Relaxed structures: P-3m1 La2O3(0001) on I4/mmm Sm2O2Te(101)

4 cells of La2O3(0001) on 2 of Sm2O2Te(101), with [11-20] along [010]; the film is strained by +1.7% and −2.2% in the plane and +0.6% along its normal. The learned potential PET-MAD placed the film on the substrate, for up to three pairs of terminations. DFT then relaxed up to 6 Å on each side of the interface, with the rest of the substrate held and the rest of the film rigid, and the same atoms of each slab alone.

The interface (24 La, 56 O, 20 Sm and 10 Te atoms), relaxed in r2SCAN+rVV10:
110
Lattice="3.9914 0 0 0 13.2891 0 0 0 50.4" pbc="T T F"
Sm 0.001 0.414 7.351
O 1.996 1.346 7.37
Sm 1.997 7.059 7.351
O 0 7.991 7.37
Te 3.987 4.701 8.282
Te 1.991 11.346 8.282
O 0 1.149 9.308
O 1.996 7.794 9.308
Sm 1.995 2.169 9.482
Sm 0 8.814 9.482
Sm 1.995 6.138 10.823
Sm 0 12.783 10.823
O 1.996 0.574 11.091
O 0 7.219 11.091
Te 0 3.597 11.975
Te 1.996 10.241 11.975
O 1.996 6.619 12.927
O 0 13.264 12.927
Sm 1.996 1.059 13.268
Sm 0 7.703 13.268
Sm 1.996 4.936 14.489
Sm 0 11.58 14.489
O 0 6.02 14.831
O 1.996 12.664 14.831
Te 0 2.398 15.782
Te 1.996 9.042 15.782
O 1.996 5.42 16.734
O 0 12.065 16.734
Sm 0 6.504 17.076
Sm 1.996 13.149 17.076
Sm 1.996 3.737 18.296
Sm 0 10.381 18.296
O 0 4.821 18.638
O 1.996 11.465 18.638
Te 0 1.199 19.59
Te 1.996 7.843 19.59
O 1.995 4.238 20.542
O 0 10.883 20.542
Sm 3.991 5.363 20.82
Sm 1.997 12.007 20.82
Sm 1.989 2.628 22.241
Sm 0.006 9.272 22.241
O 3.989 3.686 22.383
O 1.997 10.33 22.383
Te 3.961 0.209 23.417
Te 2.026 6.853 23.417
Sm 3.979 4.6 24.427
Sm 2.007 11.246 24.426
O 1.968 3.47 24.536
O 0.027 10.116 24.536
O 0.516 5.159 26.597
O 1.481 11.804 26.596
O 3.522 1.908 26.775
O 2.467 8.552 26.778
La 1.531 2.939 27.063
La 0.465 9.584 27.062
La 2.541 6.369 27.359
La 3.448 13.014 27.357
O 1.418 0.738 28.68
O 0.579 7.382 28.682
O 2.602 4.251 28.886
O 3.386 10.896 28.885
La 2.921 2.033 30.325
La 0.854 5.309 30.32
La 3.066 8.677 30.325
La 1.142 11.954 30.32
O 0.934 3.042 30.999
O 2.856 6.435 30.979
O 1.062 9.687 30.999
O 3.131 13.079 30.978
O 2.993 2.025 32.778
O 0.997 5.347 32.778
O 2.993 8.67 32.778
O 0.997 11.992 32.778
La 0.999 3.087 33.44
La 2.995 6.409 33.44
La 0.999 9.732 33.44
La 2.995 13.054 33.44
O 0.997 0.903 34.946
O 2.993 4.225 34.946
O 0.997 7.548 34.946
O 2.993 10.87 34.946
La 2.996 2.039 36.448
La 1 5.361 36.448
La 2.996 8.683 36.448
La 1 12.006 36.448
O 1 3.101 37.113
O 2.996 6.423 37.113
O 1 9.745 37.113
O 2.996 13.068 37.113
O 2.995 2.05 38.878
O 1 5.372 38.878
O 2.995 8.694 38.878
O 1 12.017 38.878
La 0.998 3.112 39.555
La 2.994 6.434 39.555
La 0.998 9.757 39.555
La 2.994 13.079 39.555
O 1.003 0.953 41.06
O 2.999 4.276 41.06
O 1.003 7.598 41.06
O 2.999 10.92 41.06
La 2.996 2.161 42.605
La 1.001 5.483 42.605
La 2.996 8.806 42.605
La 1.001 12.128 42.605
O 1.003 3.227 43.24
O 2.998 6.549 43.24
O 1.003 9.871 43.24
O 2.998 13.194 43.24

The strained slab of P-3m1 La2O3(0001) alone (24 La and 36 O atoms), relaxed in r2SCAN+rVV10:
60
Lattice="3.9914 0 0 0 13.2891 0 0 0 30.24" pbc="T T F"
O 2.992 1.927 6.869
O 0.996 5.249 6.869
O 2.992 8.571 6.869
O 0.996 11.893 6.869
La 0.996 2.992 7.484
La 2.992 6.314 7.484
La 0.996 9.637 7.484
La 2.992 12.959 7.484
O 0.996 0.871 9.005
O 2.992 4.194 9.005
O 0.996 7.516 9.005
O 2.992 10.838 9.005
La 2.99 2.034 10.503
La 0.995 5.356 10.503
La 2.99 8.678 10.503
La 0.995 12 10.503
O 0.995 3.099 11.167
O 2.991 6.421 11.167
O 0.995 9.743 11.167
O 2.991 13.066 11.167
O 2.99 2.05 12.953
O 0.994 5.372 12.953
O 2.99 8.695 12.953
O 0.994 12.017 12.953
La 0.996 3.112 13.615
La 2.992 6.434 13.615
La 0.996 9.757 13.615
La 2.992 13.079 13.615
O 0.994 0.928 15.122
O 2.989 4.25 15.122
O 0.994 7.572 15.122
O 2.989 10.895 15.122
La 2.992 2.064 16.624
La 0.997 5.386 16.624
La 2.992 8.708 16.624
La 0.997 12.031 16.624
O 0.997 3.126 17.289
O 2.993 6.448 17.289
O 0.997 9.77 17.289
O 2.993 13.092 17.289
O 2.992 2.075 19.053
O 0.996 5.397 19.053
O 2.992 8.719 19.053
O 0.996 12.042 19.053
La 0.995 3.137 19.731
La 2.991 6.459 19.731
La 0.995 9.782 19.731
La 2.991 13.104 19.731
O 1 0.978 21.235
O 2.995 4.301 21.235
O 1 7.623 21.235
O 2.995 10.945 21.235
La 2.993 2.186 22.781
La 0.997 5.508 22.781
La 2.993 8.831 22.781
La 0.997 12.153 22.781
O 1 3.252 23.416
O 2.995 6.574 23.416
O 1 9.896 23.416
O 2.995 13.219 23.416
